Relaxed structures: C2/c Pd5B2(201) on Cmcm TiSi2(021)

3 cells of Pd5B2(201) on 5 of TiSi2(021), with [1-3-2] along [51-2]; the film is strained by +2.5% and −1.4% in the plane and −0.5% along its normal. The learned potential PET-MAD placed the film on the substrate, for up to three pairs of terminations. DFT then relaxed up to 6 Å on each side of the interface, with the rest of the substrate held and the rest of the film rigid, and the same atoms of each slab alone.

The interface (36 B, 90 Pd, 80 Si and 40 Ti atoms), relaxed in r2SCAN+rVV10:
246
Lattice="-8.806 -7.6333 0 8.806 -7.6333 0 0 0 38.4" pbc="T T F"
Si -0.002 -12.614 7.321
Si -5.285 -4.981 7.321
Si -1.763 -4.981 7.321
Si 1.759 -4.981 7.321
Si 5.282 -4.981 7.321
Si -7.045 -9.113 7.679
Si -3.522 -9.113 7.679
Si 0 -9.113 7.679
Si 3.522 -9.113 7.679
Si 7.045 -9.113 7.679
Ti -7.046 -6.593 8.373
Ti -3.524 -6.593 8.373
Ti -0.001 -6.593 8.373
Ti 3.521 -6.593 8.373
Ti 7.044 -6.593 8.373
Ti -1.762 -10.986 8.598
Ti 1.76 -10.986 8.598
Ti -3.524 -3.353 8.598
Ti -0.001 -3.353 8.598
Ti 3.521 -3.353 8.598
Si -5.283 -8.399 9.198
Si -1.76 -8.399 9.198
Si 1.762 -8.399 9.198
Si 5.284 -8.399 9.198
Si 0.001 -0.765 9.198
Si -0.001 -12.823 9.629
Si -5.285 -5.19 9.629
Si -1.762 -5.19 9.629
Si 1.76 -5.19 9.629
Si 5.283 -5.19 9.629
Si -3.525 -10.589 10.425
Si -0.002 -10.589 10.425
Si 3.52 -10.589 10.425
Si -1.763 -2.956 10.425
Si 1.759 -2.956 10.425
Si -7.043 -7.524 10.826
Si -3.52 -7.524 10.826
Si 0.002 -7.524 10.826
Si 3.524 -7.524 10.826
Si 7.047 -7.524 10.826
Ti -1.762 -12.6 11.497
Ti 1.76 -12.6 11.497
Ti -3.523 -4.967 11.497
Ti -0.001 -4.967 11.497
Ti 3.521 -4.967 11.497
Ti -5.284 -9.293 11.763
Ti -1.762 -9.293 11.763
Ti 1.761 -9.293 11.763
Ti 5.283 -9.293 11.763
Ti 0 -1.66 11.763
Si 0 -14.364 12.382
Si -5.284 -6.731 12.382
Si -1.761 -6.731 12.382
Si 1.761 -6.731 12.382
Si 5.284 -6.731 12.382
Si -3.522 -11.241 12.749
Si 0 -11.241 12.749
Si 3.522 -11.241 12.749
Si -1.761 -3.608 12.749
Si 1.761 -3.608 12.749
Si -7.045 -9.016 13.588
Si -3.522 -9.016 13.588
Si 0 -9.016 13.588
Si 3.522 -9.016 13.588
Si 7.045 -9.016 13.588
Si -1.759 -13.533 13.97
Si 1.772 -13.533 13.974
Si -3.514 -5.894 13.973
Si 0.001 -5.886 13.974
Si 3.509 -5.885 13.968
Ti -1.748 -10.962 14.612
Ti 1.754 -10.959 14.611
Ti -3.523 -3.3 14.573
Ti -0.001 -3.292 14.59
Ti 3.53 -3.302 14.582
Ti -5.254 -7.665 14.891
Ti -1.742 -7.663 14.92
Ti 1.74 -7.662 14.898
Ti 5.271 -7.657 14.882
Ti -0.002 -0.04 14.885
Si 0.013 -12.745 15.541
Si -5.264 -5.088 15.52
Si -1.748 -5.073 15.497
Si 1.742 -5.059 15.523
Si 5.284 -5.08 15.498
Si -3.47 -9.617 15.921
Si -0.004 -9.634 15.946
Si 3.5 -9.617 15.907
Si -1.776 -1.968 15.897
Si 1.773 -1.963 15.9
Si -7.023 -7.38 16.724
Si 3.463 -7.389 16.737
Si 7.035 -7.382 16.756
Si -3.463 -7.464 16.871
Si 0.033 -7.479 16.889
Si -3.474 -4.213 17.111
Si 3.53 -4.2 17.078
Si -1.761 -11.934 17.163
Si 1.77 -11.907 17.159
Si -0.048 -4.16 17.158
Ti -5.214 -9.261 17.702
Ti 5.248 -9.248 17.689
Ti -0.027 -1.594 17.707
Ti 1.761 -9.326 17.819
Ti -1.726 -9.307 17.864
Ti -5.263 -6.015 17.944
Ti -1.705 -5.953 17.894
Ti 5.232 -6.025 17.918
Ti 0.036 -13.766 18.049
Ti 1.721 -5.897 18.022
Si 1.769 -3.344 18.474
Si -3.513 -11.204 18.577
Si 3.602 -11.217 18.59
Si -0.018 -11.395 18.672
Si -1.786 -3.425 18.724
Si -6.929 -7.87 19.011
Si 3.372 -7.683 19.005
Si 6.945 -7.859 19.077
Si -0.123 -7.563 19.333
Si -3.14 -7.406 19.35
Pd -3.443 -4.973 20.076
Pd 0.11 -9.813 20.234
Pd -3.641 -9.622 20.203
B 1.936 -8.75 20.205
B 1.825 -4.381 20.209
B 1.578 -13.844 20.254
Pd 3.885 -9.681 20.276
Pd -0.066 -5.322 20.308
Pd 3.921 -4.625 20.306
Pd 5.141 -7.187 20.42
Pd -5.179 -7.236 20.47
Pd 2.307 -2.157 20.493
Pd 0.026 -0.215 20.474
Pd 2.565 -12.051 20.63
B -1.795 -8.766 20.719
B 7.108 -6.34 20.721
B -1.811 -3.818 20.777
Pd -0.118 -12.624 20.942
Pd 2.277 -6.777 20.906
Pd -0.215 -2.796 21.598
Pd -0.254 -7.728 21.818
B 3.907 -5.897 22.138
B 3.659 -11.046 22.203
Pd -1.747 -10.301 22.187
Pd 1.988 -9.585 22.218
B -5.257 -8.559 22.24
Pd -3.082 -7.753 22.183
Pd 5.925 -5.209 22.166
Pd -3.1 -2.768 22.166
Pd 1.974 -4.485 22.309
Pd 6.95 -7.788 22.365
Pd -6.948 -7.03 22.353
Pd -1.814 -5.219 22.354
B 0.16 -11.053 22.526
B 0.208 -5.812 22.58
B 0.095 -0.893 22.641
Pd -4.54 -10.475 22.69
Pd -4.592 -5.379 22.747
Pd 4.153 -7.897 22.855
Pd 1.723 -12.032 23.504
Pd 1.762 -1.886 23.509
Pd 1.696 -6.892 23.71
B -3.043 -11.44 23.974
B 5.689 -8.924 23.991
B -3.122 -6.38 23.992
Pd -1.069 -12.18 24.143
Pd 0.046 -14.727 24.246
Pd 3.878 -10.294 24.19
Pd 0.106 -9.601 24.158
Pd -4.925 -7.741 24.186
Pd 3.942 -5.174 24.15
Pd 0.086 -4.5 24.221
Pd -1.137 -2.051 24.158
Pd -1.117 -7.052 24.264
B 2.072 -8.872 24.428
B -6.8 -6.307 24.482
B 2.047 -3.76 24.521
Pd -2.724 -9.467 24.716
Pd 6.054 -6.928 24.79
Pd -2.755 -4.389 24.786
Pd -5.221 -10.441 25.59
Pd 3.586 -7.896 25.59
Pd -5.221 -5.352 25.59
B -1.232 -13.528 25.931
B -1.232 -8.439 25.931
B -1.232 -3.35 25.931
Pd -3.024 -12.145 26.09
Pd 2.016 -10.339 26.098
Pd 5.782 -9.6 26.09
Pd -6.79 -7.794 26.098
Pd -3.024 -7.056 26.09
Pd 2.016 -5.25 26.098
Pd 0.779 -12.86 26.172
Pd 0.779 -7.771 26.172
Pd 0.779 -2.682 26.172
B 4.038 -11.021 26.331
B -4.768 -8.476 26.331
B 4.038 -5.932 26.331
Pd -0.793 -10.4 26.649
Pd 8.013 -7.856 26.649
Pd -0.793 -5.311 26.649
Pd -3.303 -9.538 27.533
Pd 5.503 -6.994 27.533
Pd -3.303 -4.449 27.533
B 0.752 -11.416 27.808
B 0.752 -6.327 27.808
B 0.752 -1.238 27.808
Pd -1.182 -12.727 28.029
Pd 3.924 -9.653 28.004
Pd -1.182 -7.638 28.029
Pd -4.882 -7.109 28.004
Pd 3.924 -4.564 28.004
Pd -1.182 -2.549 28.029
Pd 2.714 -12.186 28.114
Pd -6.092 -9.642 28.114
Pd 2.714 -7.097 28.114
Pd 1.039 -9.414 28.526
Pd -7.767 -6.869 28.526
Pd 1.039 -4.325 28.526
B -3.093 -11.382 28.638
B 5.713 -8.838 28.638
B -3.093 -6.293 28.638
Pd -1.516 -10.343 29.59
Pd 7.29 -7.799 29.59
Pd -1.516 -5.254 29.59
Pd 0.729 -11.969 29.911
B 2.407 -8.473 29.912
Pd 0.729 -6.88 29.911
B -6.399 -5.929 29.912
B 2.408 -3.385 29.912
Pd 0.729 -1.792 29.911
B -0.853 -13.451 30.011
B -0.853 -8.362 30.011
B -0.854 -3.273 30.011
Pd -4.391 -10.423 30.125
Pd -2.907 -7.859 30.063
Pd 4.415 -7.878 30.125
Pd -4.39 -5.334 30.125
Pd 5.899 -5.314 30.063
Pd -2.907 -2.77 30.063
Pd 3.008 -10.395 30.418
Pd -5.798 -7.85 30.418
Pd 3.008 -5.306 30.418
Pd 0.575 -14.38 31.153
Pd 0.575 -9.291 31.153
Pd 0.575 -4.202 31.153

The strained slab of C2/c Pd5B2(201) alone (36 B and 90 Pd atoms), relaxed in r2SCAN+rVV10:
126
Lattice="-8.806 -7.6333 0 8.806 -7.6333 0 0 0 24" pbc="T T F"
Pd -3.662 -9.507 6.624
Pd 3.643 -9.428 6.617
Pd 5.144 -6.962 6.624
Pd -5.163 -6.883 6.617
Pd -3.662 -4.418 6.624
Pd 3.643 -4.339 6.617
Pd 0.119 -10.187 6.695
Pd -8.687 -7.642 6.695
Pd 0.119 -5.098 6.695
B 1.643 -8.777 6.816
B -7.162 -6.232 6.816
B 1.644 -3.688 6.816
Pd 2.337 -11.937 7.032
Pd -6.469 -9.392 7.032
B -1.746 -8.89 7.033
Pd 2.337 -6.848 7.032
B 7.06 -6.345 7.033
B -1.745 -3.801 7.033
Pd -0.156 -12.847 7.75
Pd -0.156 -7.757 7.749
Pd -0.156 -2.668 7.749
B 3.93 -10.991 8.126
B -4.876 -8.447 8.126
B 3.93 -5.902 8.126
Pd 5.839 -10.158 8.401
Pd -2.967 -7.613 8.4
Pd 5.839 -5.069 8.4
Pd -1.818 -10.235 8.575
Pd 6.988 -7.691 8.574
Pd -1.819 -5.146 8.574
Pd 2.006 -9.655 8.671
Pd -6.8 -7.111 8.671
Pd 2.006 -4.566 8.672
B 0.149 -11.007 8.787
B 0.149 -5.918 8.787
B 0.149 -0.829 8.787
Pd -4.624 -10.396 9.074
Pd 4.182 -7.852 9.074
Pd -4.624 -5.307 9.074
Pd 1.67 -12.091 9.889
Pd 1.67 -7.002 9.889
Pd 1.67 -1.913 9.889
B -3.126 -11.464 10.263
B 5.681 -8.919 10.263
B -3.125 -6.375 10.263
Pd -1.113 -12.205 10.422
Pd 3.962 -10.347 10.41
Pd -4.844 -7.802 10.409
Pd -1.113 -7.116 10.421
Pd 3.962 -5.258 10.41
Pd -1.112 -2.027 10.422
Pd 0.086 -14.743 10.48
Pd 0.086 -9.654 10.48
Pd 0.086 -4.566 10.48
B 2.08 -8.922 10.747
B -6.726 -6.377 10.747
B 2.08 -3.833 10.748
Pd -2.72 -9.514 11.052
Pd 6.086 -6.97 11.052
Pd -2.72 -4.425 11.052
Pd -5.192 -10.479 11.846
Pd 3.614 -7.934 11.846
Pd -5.192 -5.39 11.846
B -1.203 -13.566 12.188
B -1.203 -8.477 12.188
B -1.203 -3.388 12.188
Pd -2.995 -12.183 12.346
Pd 5.811 -9.638 12.346
Pd -2.995 -7.094 12.346
Pd 0.808 -12.898 12.428
Pd 2.045 -10.377 12.355
Pd -6.761 -7.833 12.355
Pd 0.808 -7.809 12.428
Pd 2.045 -5.288 12.355
Pd 0.808 -2.72 12.428
B 4.067 -11.059 12.587
B -4.739 -8.515 12.587
B 4.067 -5.97 12.587
Pd -0.765 -10.438 12.906
Pd 8.041 -7.894 12.906
Pd -0.765 -5.349 12.906
Pd -3.274 -9.576 13.79
Pd 5.532 -7.032 13.79
Pd -3.274 -4.487 13.79
B 0.781 -11.454 14.065
B 0.781 -6.365 14.065
B 0.781 -1.276 14.065
Pd -1.153 -12.765 14.285
Pd 3.953 -9.691 14.261
Pd -1.153 -7.676 14.285
Pd -4.853 -7.147 14.261
Pd 3.953 -4.602 14.261
Pd -1.153 -2.587 14.285
Pd 2.742 -12.224 14.37
Pd -6.064 -9.68 14.37
Pd 2.742 -7.135 14.37
Pd 1.068 -9.452 14.783
Pd -7.738 -6.907 14.783
Pd 1.068 -4.363 14.783
B -3.064 -11.42 14.894
B 5.742 -8.876 14.894
B -3.064 -6.332 14.894
Pd -1.487 -10.381 15.846
Pd 7.319 -7.837 15.846
Pd -1.487 -5.293 15.846
Pd 0.758 -12.007 16.168
B 2.436 -8.511 16.169
Pd 0.758 -6.918 16.168
B -6.37 -5.967 16.169
B 2.436 -3.423 16.169
Pd 0.758 -1.83 16.168
B -0.825 -13.489 16.268
B -0.825 -8.4 16.268
Pd -2.878 -7.897 16.32
Pd 5.927 -5.352 16.32
B -0.825 -3.311 16.268
Pd -2.879 -2.808 16.32
Pd -4.362 -10.461 16.382
Pd 4.444 -7.916 16.382
Pd -4.362 -5.372 16.382
Pd 3.036 -10.433 16.674
Pd -5.77 -7.888 16.674
Pd 3.036 -5.344 16.674
Pd 0.604 -14.418 17.41
Pd 0.604 -9.329 17.41
Pd 0.604 -4.24 17.41
